Relaxed structures from a DFT study of ring-C6 adsorbed on Al/Ni-terminated NiAl(110)

They can include metastable forms and reference structures, such as a clean host or a free molecule. Learned potentials proposed many of the starting structures, and made any amorphous part.

A slab (Al32C6Ni32), relaxed in rev-vdW-DF2 with the first 32 atoms held:
70
Lattice="9.9787 0 0 -3.3262 9.408 0 0 0 20" pbc="T T F"
Ni 0 0 6
Al 2.495 0 6
Ni 4.989 0 6
Al 7.484 0 6
Al -0.832 2.352 6
Ni 1.663 2.352 6
Al 4.158 2.352 6
Ni 6.652 2.352 6
Ni -1.663 4.704 6
Al 0.832 4.704 6
Ni 3.326 4.704 6
Al 5.821 4.704 6
Al -2.495 7.056 6
Ni 0 7.056 6
Al 2.495 7.056 6
Ni 4.989 7.056 6
Al 0.832 1.176 8.037
Ni 3.326 1.176 8.037
Al 5.821 1.176 8.037
Ni 8.316 1.176 8.037
Ni 0 3.528 8.037
Al 2.495 3.528 8.037
Ni 4.989 3.528 8.037
Al 7.484 3.528 8.037
Al -0.832 5.88 8.037
Ni 1.663 5.88 8.037
Al 4.158 5.88 8.037
Ni 6.653 5.88 8.037
Ni -1.663 8.232 8.037
Al 0.832 8.232 8.037
Ni 3.326 8.232 8.037
Al 5.821 8.232 8.037
Al 7.51 0 9.989
Al -0.822 2.327 9.989
Al 0.825 4.727 9.989
Ni -0.035 7.081 10.012
Al 2.471 7.055 9.989
Ni -3.288 9.381 10.012
Al 2.517 0.029 10.074
Ni 5.012 0.032 10.069
Al 4.146 2.332 10.108
Ni 1.688 2.381 10.069
Ni 6.636 2.363 10.134
Ni 3.345 4.691 10.134
Al 5.836 4.722 10.108
Ni 8.293 4.673 10.069
Ni 4.97 7.022 10.069
Al 7.464 7.025 10.074
Ni 8.447 1.083 11.866
Ni 0.002 3.527 11.857
Ni 1.536 5.97 11.866
Ni 3.328 8.231 11.857
Ni 4.992 3.526 12.046
Ni -1.661 8.231 11.951
Al 6.019 0.979 12.248
Al 0.86 1.164 12.158
Ni 3.315 1.155 12.213
Al 7.736 3.407 12.248
Al 2.245 3.647 12.249
Al -0.857 5.889 12.158
Ni 6.668 5.898 12.213
Al 3.963 6.075 12.249
Al 5.841 8.209 12.158
Al 0.815 8.253 12.158
C 4.147 2.33 13.618
C 5.838 4.722 13.618
C 5.57 2.23 13.677
C 6.406 3.414 13.677
C 3.578 3.639 13.675
C 4.415 4.822 13.675

A slab (Al32C6Ni32), relaxed in rev-vdW-DF2 with the first 32 atoms held:
70
Lattice="9.9787 0 0 -3.3262 9.408 0 0 0 20" pbc="T T F"
Ni 0 0 6
Al 2.495 0 6
Ni 4.989 0 6
Al 7.484 0 6
Al -0.832 2.352 6
Ni 1.663 2.352 6
Al 4.158 2.352 6
Ni 6.652 2.352 6
Ni -1.663 4.704 6
Al 0.832 4.704 6
Ni 3.326 4.704 6
Al 5.821 4.704 6
Al -2.495 7.056 6
Ni 0 7.056 6
Al 2.495 7.056 6
Ni 4.989 7.056 6
Al 0.832 1.176 8.037
Ni 3.326 1.176 8.037
Al 5.821 1.176 8.037
Ni 8.316 1.176 8.037
Ni 0 3.528 8.037
Al 2.495 3.528 8.037
Ni 4.989 3.528 8.037
Al 7.484 3.528 8.037
Al -0.832 5.88 8.037
Ni 1.663 5.88 8.037
Al 4.158 5.88 8.037
Ni 6.653 5.88 8.037
Ni -1.663 8.232 8.037
Al 0.832 8.232 8.037
Ni 3.326 8.232 8.037
Al 5.821 8.232 8.037
Ni 1.667 2.357 10.016
Ni 6.641 2.353 10.046
Al 9.116 2.374 10.031
Al 5.801 4.718 10.026
Ni 8.31 4.714 10.046
Ni 0.005 7.045 10.046
Al 2.514 7.042 10.026
Al -0.8 9.386 10.031
Ni 1.675 9.407 10.046
Ni 6.649 9.403 10.016
Al 7.505 0.016 10.091
Al 4.137 2.335 10.09
Al 0.823 4.679 10.09
Ni 3.306 4.676 10.085
Al -2.486 7.081 10.091
Ni 5.009 7.084 10.085
Al 0.832 1.176 11.873
Ni 4.991 3.562 11.953
Ni 1.695 5.892 11.953
Ni 6.621 5.868 11.953
Ni 3.326 8.198 11.953
Ni 3.456 1.004 12.059
Ni 8.186 1.348 12.059
Ni -0.205 3.593 12.059
Ni -1.457 8.167 12.059
Al 5.821 1.176 12.192
Al 7.377 3.604 12.186
Al -0.832 5.88 12.191
Al 4.158 5.88 12.222
Al 0.939 8.156 12.186
Al 2.569 3.633 12.34
Al 5.747 8.127 12.34
C 2.246 1.045 13.586
C 9.397 1.308 13.585
C 1.671 2.363 13.646
C 0.237 2.465 13.586
C -1.899 9.295 13.585
C 6.645 9.398 13.646
